Relaxed structures: P-3m1 BaMg2Bi2(10-11) on Fm-3m HfO2(110)

2 cells of BaMg2Bi2(10-11) on 5 of HfO2(110), with [1-210] along [001]; the film is strained by +3.6% and −3.8% in the plane and +0.3% along its normal. The learned potential PET-MAD placed the film on the substrate, for up to three pairs of terminations. DFT then relaxed up to 6 Å on each side of the interface, with the rest of the substrate held and the rest of the film rigid, and the same atoms of each slab alone.

The interface (12 Ba, 24 Bi, 55 Hf, 24 Mg and 110 O atoms), relaxed in r2SCAN+rVV10:
225
Lattice="0 5.0379 0 -17.8118 0 0 0 0 53.76" pbc="T T F"
O -16.03 1.212 6.726
O -12.468 1.212 6.726
O -8.905 1.212 6.726
O -5.343 1.212 6.726
O -1.781 1.212 6.726
O -16.03 3.824 6.723
O -12.468 3.824 6.723
O -8.905 3.824 6.723
O -5.343 3.824 6.723
O -1.781 3.824 6.723
Hf -14.248 5.034 6.981
Hf -10.686 5.034 6.981
Hf -7.124 5.034 6.981
Hf -3.561 5.034 6.981
Hf 0.001 5.034 6.981
Hf -16.029 2.517 8.378
Hf -12.466 2.517 8.378
Hf -8.904 2.517 8.378
Hf -5.342 2.517 8.378
Hf -1.779 2.517 8.378
O -17.81 3.763 8.549
O -14.248 3.763 8.549
O -10.685 3.763 8.549
O -7.123 3.763 8.549
O -3.56 3.763 8.549
O -14.248 1.262 8.55
O -10.686 1.262 8.55
O -7.124 1.262 8.55
O -3.561 1.262 8.55
O 0.001 1.262 8.55
O -16.03 1.262 10.33
O -12.467 1.262 10.33
O -8.905 1.262 10.33
O -5.343 1.262 10.33
O -1.78 1.262 10.33
O -16.03 3.783 10.33
O -12.468 3.783 10.33
O -8.905 3.783 10.33
O -5.343 3.783 10.33
O -1.781 3.783 10.33
Hf -14.25 0 10.402
Hf -10.688 0 10.402
Hf -7.125 0 10.402
Hf -3.563 0 10.402
Hf -0.001 0 10.402
O -14.249 1.26 12.116
O -10.687 1.26 12.116
O -7.125 1.26 12.116
O -3.562 1.26 12.116
O 0 1.26 12.116
Hf -16.031 2.519 12.116
Hf -12.468 2.519 12.116
Hf -8.906 2.519 12.116
Hf -5.343 2.519 12.116
Hf -1.781 2.519 12.116
O -14.249 3.779 12.116
O -10.687 3.779 12.116
O -7.125 3.779 12.116
O -3.562 3.779 12.116
O 0 3.779 12.116
Hf -14.249 0 13.897
Hf -10.687 0 13.897
Hf -7.125 0 13.897
Hf -3.562 0 13.897
Hf 0 0 13.897
O -16.031 1.26 13.897
O -12.468 1.26 13.897
O -8.906 1.26 13.897
O -5.343 1.26 13.897
O -1.781 1.26 13.897
O -16.031 3.779 13.897
O -12.468 3.779 13.897
O -8.906 3.779 13.897
O -5.343 3.779 13.897
O -1.781 3.779 13.897
O -14.249 1.26 15.678
O -10.687 1.26 15.678
O -7.125 1.26 15.678
O -3.562 1.26 15.678
O 0 1.26 15.678
Hf -16.031 2.519 15.678
Hf -12.468 2.519 15.678
Hf -8.906 2.519 15.678
Hf -5.343 2.519 15.678
Hf -1.781 2.519 15.678
O -14.249 3.779 15.678
O -10.687 3.779 15.678
O -7.125 3.779 15.678
O -3.562 3.779 15.678
O 0 3.779 15.678
Hf -14.249 0 17.459
Hf -10.687 0 17.459
Hf -7.125 0 17.459
Hf -3.562 0 17.459
Hf 0 0 17.459
O -16.031 1.26 17.459
O -12.468 1.26 17.459
O -8.906 1.26 17.459
O -5.343 1.26 17.459
O -1.781 1.26 17.459
O -16.031 3.779 17.459
O -12.468 3.779 17.459
O -8.906 3.779 17.459
O -5.343 3.779 17.459
O -1.781 3.779 17.459
O -14.249 1.26 19.24
O -10.687 1.26 19.24
O -7.125 1.26 19.24
O -3.562 1.26 19.24
O 0 1.26 19.24
Hf -16.031 2.519 19.24
Hf -12.468 2.519 19.24
Hf -8.906 2.519 19.24
Hf -5.343 2.519 19.24
Hf -1.781 2.519 19.24
O -14.249 3.779 19.24
O -10.687 3.779 19.24
O -7.125 3.779 19.24
O -3.562 3.779 19.24
O 0 3.779 19.24
O -12.512 1.238 20.887
O -16.1 3.854 20.942
O -5.317 4.021 20.921
Hf -10.671 0.046 20.967
Hf -3.565 0.036 20.996
O -15.979 1.309 21.017
O -1.79 1.44 21.041
O -1.806 3.95 21.019
Hf -14.297 5.027 20.963
Hf -0.011 5.021 20.965
Hf -7.077 0.011 21.055
O -8.941 1.365 21.139
O -5.367 1.492 21.127
O -12.297 3.724 21.148
O -8.928 3.867 21.148
O -14.327 3.592 22.583
O -11.135 0.782 22.848
O -17.802 1.1 22.766
O -14.173 1.101 22.789
Hf -12.452 2.408 22.789
O -0.021 3.623 22.781
O -7.001 3.691 22.781
O -3.51 1.139 22.874
Hf -16.053 2.377 22.906
Hf -1.772 2.478 22.91
O -3.567 3.661 22.876
O -7.078 1.123 22.978
Hf -8.718 2.491 22.986
Hf -5.288 2.442 23.103
O -10.552 3.292 23.31
Hf -14.351 4.811 24.295
Hf -17.72 4.931 24.434
O -12.747 3.534 24.461
O -16.043 3.692 24.458
O -9.157 0.82 24.564
O -16.012 1.121 24.576
O -1.606 1.312 24.65
Hf -3.517 5.03 24.558
O -1.737 3.825 24.666
Hf -11.101 4.82 24.653
Hf -7.077 4.934 24.654
O -5.229 1.267 24.757
O -5.255 3.841 24.791
O -8.192 3.265 24.899
O -12.745 0.911 25.035
Mg -9.15 2.072 26.138
Mg -1.46 2.63 26.272
Ba -5.125 2.875 27.334
Bi -11.179 3.742 27.441
Ba -13.712 1.331 27.46
Bi -16.595 3.546 27.549
Bi -2.757 0.348 27.574
Bi -7.391 0.526 27.842
Mg -0.058 0.869 28.658
Mg -8.793 3.267 28.883
Mg -11.944 3.47 30.262
Mg -3.163 0.732 30.398
Bi -13.39 0.909 31.018
Bi -4.528 3.261 31.091
Ba -15.894 3.394 31.219
Ba -6.922 0.765 31.371
Bi -0.51 0.816 31.633
Bi -9.416 3.335 31.633
Mg -10.82 0.823 32.453
Mg -1.914 3.342 32.453
Mg -13.823 0.82 34.024
Mg -4.917 3.339 34.024
Bi -6.321 0.827 34.844
Bi -15.226 3.346 34.844
Ba -17.696 0.822 35.117
Ba -8.79 3.341 35.117
Bi -11.256 0.816 35.393
Bi -2.35 3.335 35.393
Mg -3.755 0.823 36.213
Mg -12.661 3.342 36.213
Mg -6.757 0.82 37.784
Mg -15.663 3.339 37.784
Bi -17.067 0.827 38.604
Bi -8.161 3.346 38.604
Ba -10.63 0.822 38.877
Ba -1.724 3.341 38.877
Bi -4.191 0.816 39.153
Bi -13.097 3.335 39.153
Mg -14.501 0.823 39.973
Mg -5.595 3.342 39.973
Mg -17.503 0.82 41.544
Mg -8.597 3.339 41.544
Bi -10.001 0.827 42.364
Bi -1.095 3.346 42.364
Ba -3.564 0.822 42.637
Ba -12.47 3.341 42.637
Bi -14.946 0.821 42.944
Bi -6.04 3.34 42.944
Mg -7.455 0.822 43.788
Mg -16.361 3.341 43.788
Mg -10.509 0.826 45.276
Mg -1.603 3.345 45.276
Bi -2.98 0.825 46.135
Bi -11.886 3.344 46.135
Ba -14.283 0.82 46.439
Ba -5.377 3.339 46.439
Bi -7.861 0.819 46.747
Bi -16.767 3.338 46.747
Mg -0.347 0.821 46.983
Mg -9.253 3.34 46.983

The strained slab of P-3m1 BaMg2Bi2(10-11) alone (12 Ba, 24 Bi and 24 Mg atoms), relaxed in r2SCAN+rVV10:
60
Lattice="0 5.0379 0 -17.8118 0 0 0 0 33.6" pbc="T T F"
Mg -10.441 0.743 6.832
Mg -1.536 3.262 6.832
Bi -2.938 0.742 7.057
Bi -11.843 3.261 7.056
Ba -14.304 0.741 7.387
Ba -5.398 3.26 7.387
Bi -7.785 0.741 7.641
Bi -16.691 3.26 7.641
Mg -0.274 0.742 8.537
Mg -9.18 3.26 8.537
Mg -3.344 0.741 10.033
Mg -12.25 3.26 10.033
Bi -13.66 0.741 10.855
Bi -4.754 3.26 10.855
Ba -7.225 0.739 11.161
Ba -16.131 3.258 11.161
Bi -0.781 0.737 11.439
Bi -9.687 3.256 11.439
Mg -11.091 0.744 12.259
Mg -2.185 3.263 12.259
Mg -14.093 0.741 13.83
Mg -5.187 3.26 13.83
Bi -6.591 0.748 14.65
Bi -15.497 3.267 14.65
Ba -0.154 0.743 14.923
Ba -9.06 3.262 14.923
Bi -11.527 0.737 15.199
Bi -2.621 3.256 15.199
Mg -4.025 0.744 16.019
Mg -12.931 3.263 16.019
Mg -7.027 0.741 17.59
Mg -15.933 3.26 17.59
Bi -17.337 0.748 18.41
Bi -8.431 3.267 18.41
Ba -10.9 0.743 18.683
Ba -1.994 3.262 18.683
Bi -4.461 0.737 18.958
Bi -13.367 3.256 18.958
Mg -14.771 0.744 19.778
Mg -5.865 3.263 19.778
Mg -17.773 0.741 21.349
Mg -8.867 3.26 21.349
Bi -10.271 0.748 22.169
Bi -1.365 3.267 22.169
Ba -3.835 0.743 22.442
Ba -12.741 3.262 22.442
Bi -15.216 0.742 22.749
Bi -6.31 3.261 22.749
Mg -7.725 0.743 23.594
Mg -16.631 3.262 23.594
Mg -10.78 0.747 25.081
Mg -1.874 3.266 25.081
Bi -3.25 0.746 25.941
Bi -12.156 3.265 25.941
Ba -14.553 0.741 26.245
Ba -5.647 3.26 26.245
Bi -8.132 0.74 26.553
Bi -17.038 3.259 26.553
Mg -0.617 0.742 26.788
Mg -9.523 3.261 26.788
